Relaxed crystal structures

SrTiInSi2 (P42/mmc), relaxed in r2SCAN:
{"group": "P4_2/mmc", "cell": {"a": 4.262, "c": 11.695}, "sites": [["Sr", "2c", 0, 0.5, 0], ["Ti", "2e", 0, 0, 0.25], ["In", "2f", 0.5, 0.5, 0.25], ["Si", "4i", 0, 0.5, 0.3914]]}

SrTiInSi2 (P4/nmm), relaxed in r2SCAN:
{"group": "P4/nmm", "origin": 2, "cell": {"a": 4.408, "c": 11.379}, "sites": [["Ti", "2a", 0.75, 0.25, 0], ["In", "2b", 0.75, 0.25, 0.5], ["Si", "2c", 0.25, 0.25, 0.1249], ["Si", "2c", 0.25, 0.25, 0.3502], ["Sr", "2c", 0.25, 0.25, 0.7558]]}

SrTi2Si2 (I4/mmm), relaxed in r2SCAN:
{"group": "I4/mmm", "cell": {"a": 4.251, "c": 11.615}, "sites": [["Sr", "2a", 0, 0, 0], ["Ti", "4d", 0, 0.5, 0.25], ["Si", "4e", 0, 0, 0.3807]]}

SrTiInSi2 (P4/mbm), relaxed in r2SCAN:
{"group": "P4/mbm", "cell": {"a": 6.969, "c": 8.462}, "sites": [["Ti", "4g", 0.1794, 0.6794, 0], ["Sr", "4h", 0.1778, 0.6778, 0.5], ["In", "4e", 0, 0, 0.2112], ["Si", "8k", 0.3822, 0.8822, 0.2082]]}

SrTiInSi2 (Cmc21), relaxed in r2SCAN:
{"group": "Cmc2_1", "cell": {"a": 3.632, "b": 27.083, "c": 4.779}, "sites": [["Ti", "4a", 0, 0.7371, 0.88], ["Si", "4a", 0, 0.6937, 0.3488], ["Si", "4a", 0, 0.1741, 0.6474], ["Sr", "4a", 0, 0.5967, 0.9794], ["In", "4a", 0, 0.028, 0.4844]]}

CaTiInSi2 (Cmc21), relaxed in r2SCAN:
{"group": "Cmc2_1", "cell": {"a": 3.651, "b": 22.983, "c": 4.927}, "sites": [["Ti", "4a", 0, 0.7313, 0.88], ["Si", "4a", 0, 0.6894, 0.3544], ["Si", "4a", 0, 0.1611, 0.6408], ["Ca", "4a", 0, 0.5851, 1.0001], ["In", "4a", 0, 0.0375, 0.5078]]}

SrTiInSi2 (Pnma), relaxed in r2SCAN:
{"group": "Pnma", "cell": {"a": 22.871, "b": 4.022, "c": 4.955}, "sites": [["Ti", "4c", 0.2312, 0.75, 0.7843], ["Si", "4c", 0.2004, 0.75, 0.2702], ["In", "4c", 0.1489, 0.25, 0.5789], ["Sr", "4c", 0.073, 0.75, 1.0073], ["Si", "4c", 0.0288, 0.25, 0.4797]]}

SrTiInSi2 (P21/m), relaxed in r2SCAN:
{"group": "P2_1/m", "cell": {"a": 5.009, "b": 3.779, "c": 91.272, "beta": 90.34}, "sites": [["Si", "2e", 0.1434, 0.25, 0.0031], ["Ti", "2e", 0.6323, 0.25, 0.0122], ["Ti", "2e", 0.1331, 0.75, 0.0227], ["Si", "2e", 0.6464, 0.75, 0.0319], ["Si", "2e", 0.361, 0.25, 0.038], ["Ti", "2e", 0.874, 0.25, 0.0471], ["Ti", "2e", 0.3752, 0.75, 0.0577], ["Si", "2e", 0.8646, 0.75, 0.0668], ["Si", "2e", 0.15, 0.25, 0.0729], ["Ti", "2e", 0.6391, 0.25, 0.082], ["Ti", "2e", 0.1407, 0.75, 0.0927], ["Si", "2e", 0.653, 0.75, 0.1016], ["Si", "2e", 0.3738, 0.25, 0.1078], ["Ti", "2e", 0.8878, 0.25, 0.1165], ["Ti", "2e", 0.3625, 0.75, 0.1267], ["Si", "2e", 0.843, 0.75, 0.1376], ["Si", "2e", 0.1212, 0.25, 0.1436], ["Sr", "2e", 0.4636, 0.75, 0.1659], ["In", "2e", -0.0299, 0.25, 0.1823], ["In", "2e", 0.4725, 0.25, 0.1991], ["Sr", "2e", -0.0138, 0.75, 0.2165], ["Si", "2e", 0.5272, 0.25, 0.229], ["Si", "2e", 0.4069, 0.75, 0.243], ["Sr", "2e", 0.9495, 0.25, 0.2551], ["In", "2e", 0.4625, 0.75, 0.2721], ["In", "2e", 0.965, 0.75, 0.2878], ["Sr", "2e", 0.457, 0.25, 0.3047], ["Si", "2e", 0.9201, 0.75, 0.317], ["Si", "2e", 0.044, 0.25, 0.331], ["Sr", "2e", 0.5057, 0.75, 0.3433], ["In", "2e", -0.0031, 0.25, 0.3601], ["In", "2e", 0.4987, 0.25, 0.3758], ["Sr", "2e", 0.0106, 0.75, 0.3926], ["Si", "2e", 0.5507, 0.25, 0.405], ["Si", "2e", 0.4301, 0.75, 0.419], ["Sr", "2e", 0.9706, 0.25, 0.4313], ["In", "2e", 0.4828, 0.75, 0.4481], ["In", "2e", 0.9845, 0.75, 0.4638], ["Sr", "2e", 0.4758, 0.25, 0.4806], ["Si", "2e", 0.9382, 0.75, 0.493]]}

SrTiInSi2 (Cmc21), relaxed in r2SCAN:
{"group": "Cmc2_1", "cell": {"a": 3.607, "b": 26.339, "c": 4.903}, "sites": [["Ti", "4a", 0, 0.7343, 0.88], ["Si", "4a", 0, 0.6927, 0.3473], ["Si", "4a", 0, 0.1738, 0.644], ["Sr", "4a", 0, 0.0992, 0.129], ["In", "4a", 0, 0.528, 0.6289]]}

SrInSi (Pnma), no spin, relaxed in r2SCAN:
{"group": "Pnma", "cell": {"a": 5.044, "b": 3.951, "c": 15.875}, "sites": [["Si", "4c", 0.0596, 0.25, 0.0391], ["In", "4c", 0.0018, 0.25, 0.2057], ["Sr", "4c", 0.513, 0.75, 0.1102]]}

SrTiInSi2 (P21/m), relaxed in r2SCAN:
{"group": "P2_1/m", "cell": {"a": 5.022, "b": 3.785, "c": 90.323, "beta": 89.92}, "sites": [["Si", "2e", 0.1427, 0.25, 0.0031], ["Ti", "2e", 0.6306, 0.25, 0.0123], ["Ti", "2e", 0.1302, 0.75, 0.023], ["Si", "2e", 0.6421, 0.75, 0.0321], ["Si", "2e", 0.3561, 0.25, 0.0383], ["Ti", "2e", 0.868, 0.25, 0.0475], ["Ti", "2e", 0.3676, 0.75, 0.0582], ["Si", "2e", 0.8559, 0.75, 0.0674], ["Si", "2e", 0.1404, 0.25, 0.0736], ["Ti", "2e", 0.6283, 0.25, 0.0827], ["Ti", "2e", 0.1289, 0.75, 0.0935], ["Si", "2e", 0.6391, 0.75, 0.1025], ["Si", "2e", 0.359, 0.25, 0.1089], ["Ti", "2e", 0.8736, 0.25, 0.1175], ["Ti", "2e", 0.3469, 0.75, 0.1279], ["Si", "2e", 0.8321, 0.75, 0.138], ["Si", "2e", 0.0997, 0.25, 0.1457], ["Sr", "2e", 0.4748, 0.75, 0.1657], ["Si", "2e", -0.0582, 0.25, 0.176], ["Si", "2e", 1.0527, 0.75, 0.1908], ["Sr", "2e", 0.5157, 0.25, 0.2033], ["In", "2e", 1.0054, 0.75, 0.2207], ["In", "2e", 0.5026, 0.75, 0.237], ["Sr", "2e", 1.0014, 0.25, 0.2531], ["In", "2e", 0.4996, 0.75, 0.2695], ["In", "2e", 0.9975, 0.75, 0.2857], ["Sr", "2e", 0.4857, 0.25, 0.303], ["Si", "2e", 0.9467, 0.75, 0.3153], ["Si", "2e", 0.0667, 0.25, 0.3295], ["Sr", "2e", 0.5268, 0.75, 0.342], ["In", "2e", 0.0152, 0.25, 0.3589], ["In", "2e", 0.5146, 0.25, 0.3747], ["Sr", "2e", 0.0244, 0.75, 0.3917], ["Si", "2e", 0.5633, 0.25, 0.4041], ["Si", "2e", 0.4402, 0.75, 0.4183], ["Sr", "2e", 0.9795, 0.25, 0.4308], ["In", "2e", 0.4898, 0.75, 0.4477], ["In", "2e", 0.9894, 0.75, 0.4635], ["Sr", "2e", 0.4785, 0.25, 0.4804], ["Si", "2e", 0.9389, 0.75, 0.4929]]}

SrTiInSi2 (Cmcm), relaxed in r2SCAN:
{"group": "Cmcm", "cell": {"a": 6.161, "b": 11.972, "c": 5.973}, "sites": [["Ti", "4a", 0, 0, 0], ["Sr", "4c", 0, 0.6484, 0.25], ["In", "4c", 0, 0.2045, 0.25], ["Si", "8g", 0.2053, 0.4044, 0.25]]}

SrTiInSi2 (P-1), relaxed in r2SCAN:
{"group": "P-1", "cell": {"a": 4.977, "b": 7.535, "c": 46.957, "alpha": 89.99, "beta": 88.63, "gamma": 89.99}, "sites": [["Si", "2i", 0.1413, 0.125, 0.0059], ["Si", "2i", 0.1414, 0.625, 0.0059], ["Ti", "2i", 0.6252, 0.1249, 0.0239], ["Ti", "2i", 0.6254, 0.625, 0.0239], ["Ti", "2i", 0.1208, 0.3751, 0.0445], ["Ti", "2i", 0.1208, 0.8748, 0.0445], ["Si", "2i", 0.629, 0.3751, 0.062], ["Si", "2i", 0.629, 0.8748, 0.062], ["Si", "2i", 0.3449, 0.1249, 0.0742], ["Si", "2i", 0.3455, 0.6249, 0.0741], ["Ti", "2i", 0.8531, 0.1249, 0.0909], ["Ti", "2i", 0.8548, 0.6249, 0.091], ["Ti", "2i", 0.3332, 0.3757, 0.1113], ["Ti", "2i", 0.3333, 0.874, 0.1113], ["Si", "2i", 0.8054, 0.3766, 0.1332], ["Si", "2i", 0.8054, 0.8732, 0.1332], ["Si", "2i", 0.0877, 0.1248, 0.1422], ["Si", "2i", 0.091, 0.6248, 0.1435], ["Sr", "2i", 0.5679, 0.1248, 0.1842], ["Sr", "2i", 0.5725, 0.6248, 0.1869], ["In", "2i", 0.0662, 0.3606, 0.2224], ["In", "2i", 0.0654, 0.8887, 0.2225], ["In", "2i", 0.562, 0.3356, 0.255], ["In", "2i", 0.5612, 0.9138, 0.2551], ["Sr", "2i", 0.0643, 0.1248, 0.2928], ["Sr", "2i", 0.068, 0.6248, 0.2886], ["Si", "2i", 0.5967, 0.3758, 0.3142], ["Si", "2i", 0.5997, 0.874, 0.3146], ["Si", "2i", 0.4827, 0.1248, 0.3424], ["Si", "2i", 0.4704, 0.6249, 0.3418], ["Sr", "2i", 0.011, 0.3756, 0.364], ["Sr", "2i", 0.0104, 0.8742, 0.3649], ["In", "2i", 0.5135, 0.1722, 0.3995], ["In", "2i", 0.5139, 0.5788, 0.3993], ["In", "2i", 0.0072, 0.0787, 0.4286], ["In", "2i", 0.0082, 0.6711, 0.4287], ["Sr", "2i", 0.4868, 0.3754, 0.463], ["Sr", "2i", 0.4885, 0.875, 0.4637], ["Si", "2i", 0.9465, 0.125, 0.4859], ["Si", "2i", 0.9436, 0.625, 0.4863]]}

SrTiInSi2 (Pmn21), relaxed in r2SCAN:
{"group": "Pmn2_1", "cell": {"a": 3.625, "b": 13.617, "c": 4.9}, "sites": [["Ti", "2a", 0, 0.9704, 0.38], ["Si", "2a", 0, 0.8896, 0.8465], ["Si", "2a", 0, 0.1472, 0.6426], ["Sr", "2a", 0, 0.2861, 0.1287], ["In", "2a", 0, 0.4729, 0.6284]]}

SrTiInSi2 (P21/m), relaxed in r2SCAN:
{"group": "P2_1/m", "cell": {"a": 5.005, "b": 3.786, "c": 46.538, "beta": 92.76}, "sites": [["Sr", "2e", 0.025, 0.25, 0.0897], ["Sr", "2e", 0.3647, 0.25, 0.7365], ["Sr", "2e", 0.6592, 0.25, 0.3368], ["Sr", "2e", 0.8988, 0.25, 0.8347], ["Ti", "2e", 0.035, 0.25, 0.5588], ["Ti", "2e", 0.2408, 0.25, 0.4902], ["Ti", "2e", 0.4434, 0.25, 0.4214], ["Ti", "2e", 0.8271, 0.25, 0.625], ["In", "2e", 0.1181, 0.25, 0.2298], ["In", "2e", 0.4801, 0.25, 0.9456], ["In", "2e", 0.6053, 0.25, 0.1989], ["In", "2e", 0.9922, 0.25, 0.9762], ["Si", "2e", 0.1508, 0.25, 0.2873], ["Si", "2e", 0.3314, 0.25, 0.6099], ["Si", "2e", 0.501, 0.25, 0.8863], ["Si", "2e", 0.5419, 0.25, 0.5401], ["Si", "2e", 0.63, 0.25, 0.1414], ["Si", "2e", 0.7475, 0.25, 0.4712], ["Si", "2e", 0.8522, 0.25, 0.682], ["Si", "2e", 0.9553, 0.25, 0.402]]}
